Relaxed surfaces of AgHgZr4Hf2 (Pmmm)

Miller indices refer to the conventional cell with roughly a = 5.5 Å, b = 5.5 Å, c = 5.5 Å. A slab's termination, or an adsorbate's site, needn't be the most stable one. Unless it was free, the lattice is the bulk crystal's, which may come from another functional.

A (001) slab (2 Ag, 4 Hf, 2 Hg and 8 Zr atoms), relaxed in r2SCAN+rVV10 with the first 8 atoms held:
16
Lattice="5.502 0 0 0 5.4991 0 0 0 24.7353" pbc="T T F"
Zr 1.358 0 10.28
Zr 4.144 0 10.28
Hg 2.751 2.75 10.28
Hf 0 2.75 11.676
Ag 0 0 13.059
Zr 2.751 1.375 13.059
Zr 2.751 4.124 13.059
Hf 0 2.75 14.442
Ag 0 0 7.587
Zr 2.751 1.361 7.605
Zr 2.751 4.138 7.605
Hf 0 2.75 8.714
Zr 1.321 0 15.755
Zr 4.181 0 15.755
Hg 2.751 2.75 15.978
Hf 0 2.75 17.12

A (010) slab (2 Ag, 4 Hf, 2 Hg and 8 Zr atoms), relaxed in r2SCAN+rVV10 with the first 8 atoms held:
16
Lattice="5.502 0 0 0 5.5592 0 0 0 24.6236" pbc="T T F"
Hf 0 1.383 10.25
Hg 2.751 2.78 10.25
Hf 0 4.176 10.25
Zr 2.751 0 11.624
Ag 0 0 12.999
Zr 1.358 2.78 12.999
Zr 4.144 2.78 12.999
Zr 2.751 0 14.374
Ag 0 0 7.598
Zr 1.347 2.78 7.608
Zr 4.155 2.78 7.608
Zr 2.751 0 8.704
Hf 0 1.351 15.642
Hf 0 4.208 15.642
Hg 2.751 2.78 15.877
Zr 2.751 0 17.034

A (100) slab (2 Ag, 4 Hf, 2 Hg and 8 Zr atoms), relaxed in r2SCAN+rVV10 with the first 8 atoms held:
16
Lattice="5.4991 0 0 0 5.5592 0 0 0 24.611" pbc="T T F"
Ag 0 0 10.251
Hf 2.75 1.383 10.251
Hf 2.75 4.176 10.251
Zr 0 2.78 11.609
Zr 1.375 0 13.002
Zr 4.124 0 13.002
Hg 2.75 2.78 13.002
Zr 0 2.78 14.395
Hg 2.75 2.78 7.495
Zr 1.414 0 7.617
Zr 4.085 0 7.617
Zr 0 2.78 8.737
Hf 2.75 1.416 15.688
Hf 2.75 4.143 15.688
Ag 0 0 15.796
Zr 0 2.78 17.017

A (121) slab (5 Ag, 10 Hf, 5 Hg and 20 Zr atoms), relaxed in r2SCAN+rVV10:
40
Lattice="7.8216 0 0 0.0809 9.5609 0 0 0 25.1359" pbc="T T F"
Zr 6.688 7.326 7.684
Hf 1.159 2.501 7.815
Zr 6.029 3.802 8.022
Zr 1.896 8.657 8.037
Hg 3.961 1.515 8.122
Ag 3.912 6.362 8.217
Hf 6.9 0.759 8.596
Zr 0.932 5.576 8.557
Zr 2.982 4.004 9.744
Hf 4.91 8.756 9.781
Zr 1.918 0.76 10.33
Zr 5.903 5.55 10.28
Hg 7.851 7.938 10.344
Ag 7.829 3.173 10.361
Zr 4.963 2.37 10.868
Hf 2.906 7.154 10.853
Zr 6.82 0.769 12.007
Hf 0.973 5.507 11.981
Zr 1.956 2.365 12.578
Hg 3.911 4.744 12.568
Zr 5.865 7.124 12.558
Ag 3.951 9.525 12.568
Zr 1.002 8.72 13.128
Hf 6.848 3.981 13.155
Hf 4.915 2.335 14.283
Zr 2.858 7.119 14.268
Hg 7.792 1.551 14.792
Ag 7.814 6.316 14.775
Zr 5.903 8.728 14.805
Zr 1.919 3.938 14.856
Hf 2.912 0.732 15.355
Zr 4.84 5.484 15.392
Hf 0.921 8.73 16.54
Zr 6.889 3.912 16.579
Ag 3.909 3.127 16.919
Hg 3.86 7.974 17.014
Zr 5.926 0.832 17.099
Zr 1.793 5.687 17.114
Hf 6.662 6.988 17.321
Zr 1.133 2.163 17.452

A (211) slab (5 Ag, 10 Hf, 5 Hg and 20 Zr atoms), relaxed in r2SCAN+rVV10:
40
Lattice="7.8195 0 0 -0.085 9.5608 0 0 0 25.1296" pbc="T T F"
Hf 1.148 2.286 7.749
Zr 6.588 7.011 7.724
Zr 5.994 0.938 8.008
Zr 1.762 5.716 8.054
Hg 3.789 8.006 8.127
Ag 3.914 3.262 8.201
Zr 0.825 8.784 8.546
Hf 6.867 3.993 8.607
Zr 2.932 0.786 9.762
Hf 4.776 5.573 9.754
Zr 1.863 4.015 10.302
Ag 7.723 6.404 10.342
Zr 5.775 8.776 10.3
Hg 7.784 1.598 10.357
Zr 4.888 2.401 10.851
Hf 2.753 7.181 10.856
Zr 6.777 4.037 11.995
Hf 0.847 8.803 11.997
Zr 5.735 7.222 12.545
Ag 3.867 0.031 12.565
Zr 1.914 2.401 12.584
Hg 3.825 4.811 12.565
Hf 6.802 0.82 13.132
Zr 0.873 5.586 13.135
Hf 4.897 2.442 14.274
Zr 2.761 7.222 14.279
Zr 1.875 0.847 14.829
Ag 7.746 3.219 14.787
Zr 5.786 5.608 14.828
Hg 7.685 8.025 14.772
Hf 2.873 4.05 15.375
Zr 4.717 8.837 15.368
Hf 0.782 5.629 16.522
Zr 6.825 0.839 16.584
Ag 3.735 6.361 16.929
Hg 3.861 1.617 17.003
Zr 5.887 3.907 17.075
Zr 1.656 8.684 17.122
Zr 1.062 2.612 17.406
Hf 6.502 7.337 17.38

A (112) slab (5 Ag, 10 Hf, 5 Hg and 20 Zr atoms), relaxed in r2SCAN+rVV10:
40
Lattice="7.779 0 0 0.0041 9.5612 0 0 0 25.1767" pbc="T T F"
Zr 1.138 2.485 7.711
Zr 6.621 7.245 7.683
Hg 3.922 1.588 8.12
Hf 5.962 3.867 8.094
Hf 1.829 8.681 8.069
Ag 3.869 6.38 8.211
Zr 6.87 0.806 8.538
Zr 0.905 5.617 8.559
Zr 2.947 4.063 9.754
Zr 4.833 8.834 9.766
Hf 1.922 0.843 10.328
Hf 5.856 5.619 10.317
Ag 0.015 3.225 10.35
Hg 7.765 8.013 10.351
Zr 4.927 2.461 10.883
Zr 2.878 7.25 10.869
Zr 6.818 0.853 12.025
Zr 0.95 5.606 12.013
Ag 3.887 0.068 12.588
Hf 1.968 2.449 12.587
Hg 3.889 4.848 12.588
Hf 5.811 7.248 12.59
Zr 6.828 4.091 13.163
Zr 0.961 8.844 13.152
Zr 4.901 2.447 14.307
Zr 2.852 7.236 14.294
Hg 0.014 1.683 14.826
Ag 7.764 6.471 14.826
Hf 5.857 8.853 14.849
Hf 1.923 4.078 14.86
Zr 2.946 0.863 15.411
Zr 4.832 5.634 15.423
Zr 6.874 4.08 16.617
Zr 0.908 8.891 16.639
Ag 3.91 3.317 16.966
Hf 5.95 1.016 17.108
Hf 1.817 5.83 17.083
Hg 3.857 8.109 17.056
Zr 1.158 2.452 17.494
Zr 6.641 7.211 17.465

A (111) slab (8 Ag, 16 Hf, 8 Hg and 32 Zr atoms), relaxed in r2SCAN+rVV10:
64
Lattice="7.8216 0 0 0.0809 13.4956 0 0 0 27.7477" pbc="T T F"
Ag 0.095 13.415 7.741
Zr 5.812 2.459 8.335
Zr 3.16 0.464 8.371
Zr 7.177 7.376 8.449
Zr 1.814 9.328 8.407
Hf 6.746 10.559 8.425
Hf 2.872 3.564 8.526
Hg 0.052 4.525 9.084
Hg 3.99 11.23 9.129
Hf 4.939 5.119 9.806
Zr 2.065 6.759 9.8
Zr 4.918 8.4 9.825
Zr 5.871 0.034 9.909
Zr 0.995 1.669 9.892
Hf 1.048 11.831 9.926
Ag 3.965 2.244 10.749
Ag 0.064 9.017 10.755
Zr 6.82 2.841 11.448
Zr 2.042 4.516 11.454
Hf 6.93 6.258 11.456
Zr 2.969 9.567 11.477
Zr 5.999 11.223 11.489
Hf 3.072 13.013 11.482
Hg 0.034 0.032 12.302
Hg 3.999 6.773 12.265
Zr 4.958 3.97 13.048
Hf 4.953 0.571 13.105
Zr 2.011 2.277 13.073
Hf 1.08 7.343 13.067
Zr 5.955 9.012 13.093
Zr 1.104 10.719 13.095
Ag 0.073 4.543 13.858
Ag 4.04 11.27 13.889
Hf 6.901 1.746 14.643
Zr 2.021 0.041 14.675
Zr 3.009 5.094 14.652
Zr 5.979 6.801 14.654
Hf 3.033 8.47 14.681
Zr 6.976 11.843 14.7
Hg 3.998 2.285 15.445
Hg 0.114 9.04 15.482
Hf 1.041 2.8 16.266
Zr 5.935 4.59 16.258
Zr 1.144 6.246 16.27
Hf 5.004 9.555 16.292
Zr 2.071 11.297 16.294
Zr 5.114 12.972 16.299
Ag 0.067 0.073 16.999
Ag 4.049 6.796 16.993
Zr 5.983 2.284 17.839
Hf 3.065 3.982 17.822
Zr 3.037 0.649 17.856
Zr 7.017 7.413 17.923
Zr 2.048 9.054 17.947
Hf 6.995 10.694 17.942
Hg 0.123 4.583 18.619
Hg 4.061 11.288 18.664
Hf 1.241 12.249 19.221
Hf 5.188 5.254 19.322
Zr 2.299 6.485 19.341
Zr 4.758 8.437 19.299
Zr 0.872 1.853 19.376
Zr 6.123 13.354 19.413
Ag 4.018 2.398 20.007

A (101) slab (3 Ag, 6 Hf, 3 Hg and 12 Zr atoms), relaxed in r2SCAN+rVV10 with the first 8 atoms held:
24
Lattice="5.4991 0 0 0 7.8216 0 0 0 25.7587" pbc="T T F"
Hf 2.75 4.934 11.411
Zr 0 6.882 11.428
Zr 1.375 2.016 12.393
Zr 4.124 2.016 12.393
Zr 0 4.972 13.358
Hf 2.75 6.919 13.375
Ag 0 0.081 14.348
Hg 2.75 3.992 14.348
Hf 2.75 0.769 7.653
Zr 0 3.164 7.668
Zr 1.379 5.888 8.484
Zr 4.12 5.888 8.484
Zr 0 0.988 9.354
Hf 2.75 2.988 9.381
Hg 2.75 0.047 10.481
Ag 0 3.943 10.472
Hf 2.75 1.092 15.342
Zr 0 2.983 15.37
Zr 1.384 5.987 16.26
Zr 4.115 5.987 16.26
Zr 0 0.958 17.297
Hf 2.75 3.193 17.277
Ag 0 4.068 18.091
Hg 2.75 0.2 18.17

A (210) slab (10 Ag, 20 Hf, 10 Hg and 40 Zr atoms), relaxed in r2SCAN+rVV10:
80
Lattice="5.5592 0 0 0 24.5954 0 0 0 27.3016" pbc="T T F"
Ag 0 24.327 7.674
Zr 0 5.036 8.325
Zr 0 17.307 8.361
Zr 2.78 0.474 8.613
Hg 2.78 3.672 8.689
Zr 2.78 12.681 8.706
Hg 2.78 15.92 8.689
Zr 2.78 6.737 8.825
Zr 2.78 18.984 8.825
Hf 1.418 9.826 8.943
Hf 4.142 9.826 8.943
Hf 1.413 22.061 8.915
Hf 4.147 22.061 8.915
Zr 0 2.515 9.33
Zr 0 14.755 9.35
Ag 0 7.422 9.973
Ag 0 19.696 9.975
Zr 0 0.032 10.543
Zr 0 12.286 10.529
Zr 2.78 1.776 11.134
Hf 1.382 4.947 11.149
Hf 4.177 4.947 11.149
Zr 2.78 8.002 11.231
Zr 2.78 14.068 11.151
Hf 1.383 17.223 11.156
Hf 4.176 17.223 11.156
Zr 2.78 20.295 11.221
Hg 2.78 23.368 11.228
Hg 2.78 11.058 11.293
Zr 0 9.853 11.906
Zr 0 22.157 11.873
Ag 0 2.462 12.353
Ag 0 14.742 12.372
Zr 0 7.384 13.075
Zr 0 19.688 13.07
Hf 1.382 -0.001 13.639
Hf 4.177 -0.001 13.639
Zr 2.78 3.069 13.552
Zr 2.78 15.355 13.58
Hg 2.78 6.151 13.651
Zr 2.78 9.234 13.749
Hf 1.382 12.303 13.663
Hf 4.177 12.303 13.663
Hg 2.78 18.449 13.651
Zr 2.78 21.543 13.722
Zr 0 4.919 14.226
Zr 0 17.211 14.231
Ag 0 9.84 14.949
Ag 0 22.156 14.93
Zr 0 2.45 15.395
Zr 0 14.741 15.429
Hg 2.78 1.245 16.009
Zr 2.78 4.3 16.071
Hg 2.78 13.53 16.074
Zr 2.78 16.603 16.081
Hf 1.383 19.675 16.146
Hf 4.176 19.675 16.146
Hf 1.382 7.355 16.152
Hf 4.177 7.355 16.152
Zr 2.78 10.527 16.167
Zr 2.78 22.831 16.15
Zr 0 0.017 16.772
Zr 0 12.271 16.759
Ag 0 4.88 17.329
Ag 0 17.202 17.326
Zr 0 9.787 17.972
Zr 0 22.143 17.952
Hf 1.418 2.477 18.359
Hf 4.142 2.477 18.359
Hf 1.413 14.838 18.387
Hf 4.147 14.838 18.387
Zr 2.78 5.566 18.477
Zr 2.78 17.914 18.477
Hg 2.78 8.631 18.613
Hg 2.78 20.978 18.613
Zr 2.78 24.217 18.596
Zr 2.78 11.829 18.689
Zr 0 19.592 18.941
Zr 0 7.267 18.977
Ag 0 12.572 19.628

A (011) slab (3 Ag, 6 Hf, 3 Hg and 12 Zr atoms), relaxed in r2SCAN+rVV10 with the first 8 atoms held:
24
Lattice="5.502 0 0 0 7.8195 0 0 0 25.7513" pbc="T T F"
Zr 2.751 4.834 11.41
Hf 0 6.784 11.414
Zr 1.358 1.891 12.387
Zr 4.144 1.891 12.387
Hf 0 4.818 13.36
Zr 2.751 6.768 13.364
Hg 2.751 3.825 14.342
Ag 0 7.735 14.342
Zr 2.751 0.762 7.605
Hf 0 3.16 7.722
Zr 1.37 5.865 8.477
Zr 4.132 5.865 8.477
Hf 0 0.91 9.366
Zr 2.751 2.91 9.369
Ag 0 3.867 10.477
Hg 2.751 7.79 10.469
Zr 2.751 0.917 15.314
Hf 0 2.806 15.352
Zr 1.362 5.748 16.258
Zr 4.14 5.748 16.258
Hf 0 0.7 17.266
Zr 2.751 2.91 17.296
Ag 0 3.746 18.078
Hg 2.751 7.706 18.143

A (102) slab (10 Ag, 20 Hf, 10 Hg and 40 Zr atoms), relaxed in r2SCAN+rVV10:
80
Lattice="5.4991 0 0 0 24.6571 0 0 0 27.4049" pbc="T T F"
Ag 0 24.47 7.694
Zr 0 5.087 8.311
Zr 0 17.369 8.351
Hf 2.75 0.522 8.653
Hg 2.75 3.67 8.69
Hg 2.75 15.933 8.698
Hf 2.75 12.768 8.759
Hf 2.75 6.731 8.881
Zr 1.436 9.835 8.92
Zr 4.063 9.835 8.92
Hf 2.75 18.982 8.884
Zr 1.436 22.077 8.878
Zr 4.063 22.077 8.878
Zr 0 2.522 9.354
Zr 0 14.774 9.381
Ag 0 7.473 10.021
Ag 0 19.76 10.014
Zr 0 0.061 10.542
Zr 0 12.343 10.565
Hf 2.75 1.8 11.155
Zr 1.369 4.996 11.17
Zr 4.13 4.996 11.17
Hf 2.75 14.131 11.194
Zr 1.368 17.29 11.186
Zr 4.131 17.29 11.186
Hg 2.75 23.447 11.218
Hf 2.75 8.07 11.301
Hg 2.75 11.11 11.303
Hf 2.75 20.385 11.275
Zr 0 22.243 11.893
Zr 0 9.911 11.954
Ag 0 2.5 12.385
Ag 0 14.808 12.422
Zr 0 7.474 13.141
Zr 0 19.804 13.12
Hf 2.75 3.114 13.6
Hf 2.75 15.438 13.646
Zr 1.368 0.049 13.675
Zr 4.131 0.049 13.675
Hg 2.75 6.216 13.702
Zr 1.368 12.382 13.73
Zr 4.131 12.382 13.73
Hg 2.75 18.544 13.702
Hf 2.75 9.317 13.805
Hf 2.75 21.651 13.759
Zr 0 4.957 14.264
Zr 0 17.284 14.284
Ag 0 9.931 15.019
Ag 0 22.281 14.983
Zr 0 2.52 15.451
Zr 0 14.845 15.512
Hg 2.75 1.322 16.102
Hf 2.75 4.361 16.104
Hf 2.75 16.703 16.13
Zr 1.369 7.436 16.235
Zr 4.13 7.436 16.235
Hg 2.75 13.641 16.187
Zr 1.368 19.798 16.218
Zr 4.131 19.798 16.218
Hf 2.75 22.957 16.211
Hf 2.75 10.631 16.25
Zr 0 0.088 16.84
Zr 0 12.371 16.863
Ag 0 4.958 17.384
Ag 0 17.328 17.391
Zr 0 22.314 18.024
Zr 0 9.909 18.051
Zr 1.436 2.596 18.485
Zr 4.063 2.596 18.485
Hf 2.75 5.7 18.524
Zr 1.436 15.011 18.527
Zr 4.063 15.011 18.527
Hf 2.75 18.106 18.521
Hf 2.75 24.321 18.645
Hg 2.75 8.761 18.714
Hg 2.75 21.155 18.707
Hf 2.75 11.909 18.752
Zr 0 7.344 19.094
Zr 0 19.719 19.054
Ag 0 12.618 19.711

A (021) slab (10 Ag, 20 Hf, 10 Hg and 40 Zr atoms), relaxed in r2SCAN+rVV10:
80
Lattice="5.502 0 0 0 24.808 0 0 0 27.3229" pbc="T T F"
Ag 0 24.622 7.708
Hf 0 5.105 8.38
Hf 0 17.48 8.419
Zr 2.751 0.526 8.633
Hg 2.751 3.681 8.685
Zr 2.751 12.822 8.715
Hg 2.751 16.022 8.69
Zr 2.751 6.744 8.812
Zr 2.751 19.077 8.815
Zr 1.406 9.891 8.91
Zr 4.096 9.891 8.91
Zr 1.401 22.216 8.865
Zr 4.101 22.216 8.865
Hf 0 2.501 9.381
Hf 0 14.86 9.41
Ag 0 7.476 9.996
Ag 0 19.848 9.992
Hf 0 12.348 10.537
Hf 0 24.791 10.539
Zr 2.751 1.754 11.135
Zr 1.365 4.95 11.163
Zr 4.137 4.95 11.163
Zr 2.751 8.035 11.241
Zr 2.751 14.15 11.151
Zr 1.367 17.325 11.178
Zr 4.135 17.325 11.178
Zr 2.751 20.433 11.22
Hg 2.751 23.526 11.198
Hg 2.751 11.115 11.273
Hf 0 22.298 11.849
Hf 0 9.894 11.894
Ag 0 2.426 12.375
Ag 0 14.815 12.403
Hf 0 7.41 13.095
Hf 0 19.817 13.078
Zr 2.751 3.038 13.595
Zr 2.751 15.434 13.623
Zr 1.356 24.748 13.643
Zr 4.146 24.748 13.643
Hg 2.751 6.148 13.661
Zr 2.751 9.259 13.728
Zr 1.356 12.357 13.68
Zr 4.146 12.357 13.68
Hg 2.751 18.552 13.661
Zr 2.751 21.67 13.7
Hf 0 4.886 14.228
Hf 0 17.288 14.245
Ag 0 9.871 14.948
Ag 0 22.29 14.92
Hf 0 2.402 15.429
Hf 0 14.807 15.474
Hg 2.751 1.182 16.05
Zr 2.751 4.261 16.082
Hg 2.751 13.579 16.125
Zr 2.751 16.671 16.103
Zr 1.367 19.78 16.145
Zr 4.135 19.78 16.145
Zr 1.365 7.347 16.16
Zr 4.137 7.347 16.16
Zr 2.751 10.543 16.188
Zr 2.751 22.955 16.171
Hf 0 12.314 16.784
Hf 0 24.756 16.786
Ag 0 4.82 17.327
Ag 0 17.257 17.331
Hf 0 9.796 17.942
Hf 0 22.245 17.913
Zr 1.406 2.406 18.413
Zr 4.096 2.406 18.413
Zr 2.751 5.553 18.511
Zr 1.401 14.888 18.458
Zr 4.101 14.888 18.458
Zr 2.751 18.028 18.508
Hg 2.751 8.616 18.638
Hg 2.751 21.083 18.633
Zr 2.751 24.282 18.608
Zr 2.751 11.77 18.69
Hf 0 7.192 18.943
Hf 0 19.625 18.904
Ag 0 12.483 19.615

A (110) slab (3 Ag, 6 Hf, 3 Hg and 12 Zr atoms), relaxed in r2SCAN+rVV10 with the first 8 atoms held:
24
Lattice="5.5592 0 0 0 7.779 0 0 0 25.7085" pbc="T T F"
Ag 0 0.004 11.389
Hg 2.78 3.894 11.389
Zr 2.78 0.965 12.349
Zr 0 2.922 12.362
Hf 1.383 5.839 13.334
Hf 4.176 5.839 13.334
Zr 0 0.978 14.306
Zr 2.78 2.935 14.319
Hg 2.78 0.052 7.646
Ag 0 3.748 7.696
Zr 2.78 4.71 8.396
Zr 0 6.996 8.395
Hf 1.385 1.942 9.536
Hf 4.174 1.942 9.536
Zr 0 4.917 10.359
Zr 2.78 6.762 10.404
Ag 0 3.917 15.237
Hg 2.78 7.762 15.237
Zr 2.78 4.861 16.347
Zr 0 6.834 16.363
Hf 1.39 1.94 17.187
Hf 4.169 1.94 17.187
Zr 0 4.604 18.034
Zr 2.78 7.063 18.106

A (012) slab (10 Ag, 20 Hf, 10 Hg and 40 Zr atoms), relaxed in r2SCAN+rVV10:
80
Lattice="5.502 0 0 0 24.6468 0 0 0 27.4035" pbc="T T F"
Hg 2.751 1.344 7.659
Zr 2.751 8.573 8.337
Zr 2.751 20.863 8.288
Hf 0 0.61 8.602
Ag 0 9.94 8.81
Hf 0 13.063 8.774
Ag 0 22.188 8.823
Zr 1.314 3.74 8.864
Zr 4.188 3.74 8.864
Hf 0 6.906 8.873
Zr 1.3 15.971 8.936
Zr 4.202 15.971 8.936
Hf 0 19.159 8.861
Zr 2.751 11.102 9.371
Zr 2.751 23.356 9.365
Hg 2.751 6.108 9.963
Hg 2.751 18.396 9.954
Zr 2.751 1.15 10.582
Zr 2.751 13.515 10.576
Ag 0 2.412 11.207
Zr 1.369 8.567 11.2
Zr 4.133 8.567 11.2
Hf 0 11.725 11.198
Zr 1.365 20.859 11.183
Zr 4.137 20.859 11.183
Hf 0 24.079 11.173
Hf 0 5.474 11.266
Ag 0 14.738 11.304
Hf 0 17.788 11.294
Zr 2.751 3.606 11.874
Zr 2.751 15.934 11.936
Hg 2.751 11.046 12.432
Hg 2.751 23.343 12.405
Zr 2.751 6.069 13.123
Zr 2.751 18.4 13.131
Hf 0 22.721 13.621
Zr 1.365 1.148 13.678
Zr 4.137 1.148 13.678
Hf 0 4.208 13.737
Ag 0 7.308 13.702
Hf 0 10.407 13.667
Zr 1.365 13.467 13.726
Zr 4.137 13.467 13.726
Ag 0 19.631 13.702
Hf 0 16.541 13.782
Zr 2.751 8.546 14.281
Zr 2.751 20.862 14.273
Hg 2.751 3.569 14.971
Hg 2.751 15.919 14.998
Zr 2.751 11.01 15.53
Zr 2.751 23.328 15.467
Hf 0 9.141 16.137
Hf 0 21.474 16.11
Ag 0 24.524 16.099
Hf 0 2.891 16.205
Zr 1.369 6.048 16.204
Zr 4.133 6.048 16.204
Ag 0 12.203 16.197
Hf 0 15.183 16.23
Zr 1.365 18.403 16.221
Zr 4.137 18.403 16.221
Zr 2.751 1.101 16.828
Zr 2.751 13.466 16.821
Hg 2.751 8.507 17.44
Hg 2.751 20.866 17.45
Zr 2.751 3.514 18.033
Zr 2.751 15.907 18.039
Hf 0 7.709 18.531
Zr 1.314 10.875 18.54
Zr 4.188 10.875 18.54
Hf 0 20.103 18.543
Zr 1.3 23.292 18.468
Zr 4.202 23.292 18.468
Hf 0 1.553 18.629
Ag 0 4.676 18.593
Ag 0 17.074 18.58
Hf 0 14.005 18.802
Zr 2.751 6.042 19.067
Zr 2.751 18.399 19.115
Hg 2.751 13.271 19.744

A (201) slab (10 Ag, 20 Hf, 10 Hg and 40 Zr atoms), relaxed in r2SCAN+rVV10:
80
Lattice="5.4991 0 0 0 24.8106 0 0 0 27.3281" pbc="T T F"
Hg 2.75 1.408 7.671
Hf 2.75 21.082 8.343
Hf 2.75 8.688 8.389
Zr 0 0.669 8.576
Zr 0 13.23 8.718
Zr 0 7.024 8.801
Ag 0 10.075 8.783
Zr 0 19.365 8.788
Ag 0 22.406 8.792
Zr 1.342 3.818 8.883
Zr 4.157 3.818 8.883
Zr 1.324 16.146 8.939
Zr 4.175 16.146 8.939
Hf 2.75 11.257 9.391
Hf 2.75 23.631 9.376
Hg 2.75 6.237 9.948
Hg 2.75 18.615 9.941
Hf 2.75 13.74 10.542
Hf 2.75 1.295 10.588
Zr 0 11.942 11.138
Zr 0 24.365 11.143
Ag 0 2.556 11.206
Zr 0 5.643 11.233
Zr 1.37 8.751 11.166
Zr 4.129 8.751 11.166
Zr 1.368 21.132 11.151
Zr 4.131 21.132 11.151
Ag 0 14.966 11.282
Zr 0 18.047 11.252
Hf 2.75 3.772 11.85
Hf 2.75 16.183 11.892
Hg 2.75 11.268 12.405
Hg 2.75 23.649 12.387
Hf 2.75 6.274 13.089
Hf 2.75 18.687 13.096
Zr 0 10.641 13.636
Zr 0 23.029 13.61
Zr 1.376 1.325 13.653
Zr 4.123 1.325 13.653
Zr 0 4.408 13.692
Ag 0 7.525 13.664
Zr 1.376 13.725 13.675
Zr 4.123 13.725 13.675
Zr 0 16.831 13.718
Ag 0 19.93 13.664
Hf 2.75 8.776 14.239
Hf 2.75 21.173 14.232
Hg 2.75 3.782 14.923
Hg 2.75 16.211 14.941
Hf 2.75 23.677 15.436
Hf 2.75 11.278 15.478
Ag 0 0.083 16.046
Zr 0 9.407 16.095
Ag 0 12.494 16.122
Zr 0 21.813 16.076
Zr 0 3.108 16.19
Zr 1.37 6.298 16.162
Zr 4.129 6.298 16.162
Zr 0 15.495 16.185
Zr 1.368 18.728 16.178
Zr 4.131 18.728 16.178
Hf 2.75 13.754 16.74
Hf 2.75 1.309 16.786
Hg 2.75 8.813 17.38
Hg 2.75 21.245 17.387
Hf 2.75 3.792 17.938
Hf 2.75 16.229 17.952
Zr 1.342 11.232 18.445
Zr 4.157 11.232 18.445
Zr 1.324 23.714 18.389
Zr 4.175 23.714 18.389
Ag 0 4.975 18.545
Zr 0 8.025 18.528
Ag 0 17.454 18.536
Zr 0 20.495 18.54
Zr 0 1.819 18.61
Zr 0 14.381 18.752
Hf 2.75 6.362 18.939
Hf 2.75 18.778 18.985
Hg 2.75 13.641 19.657
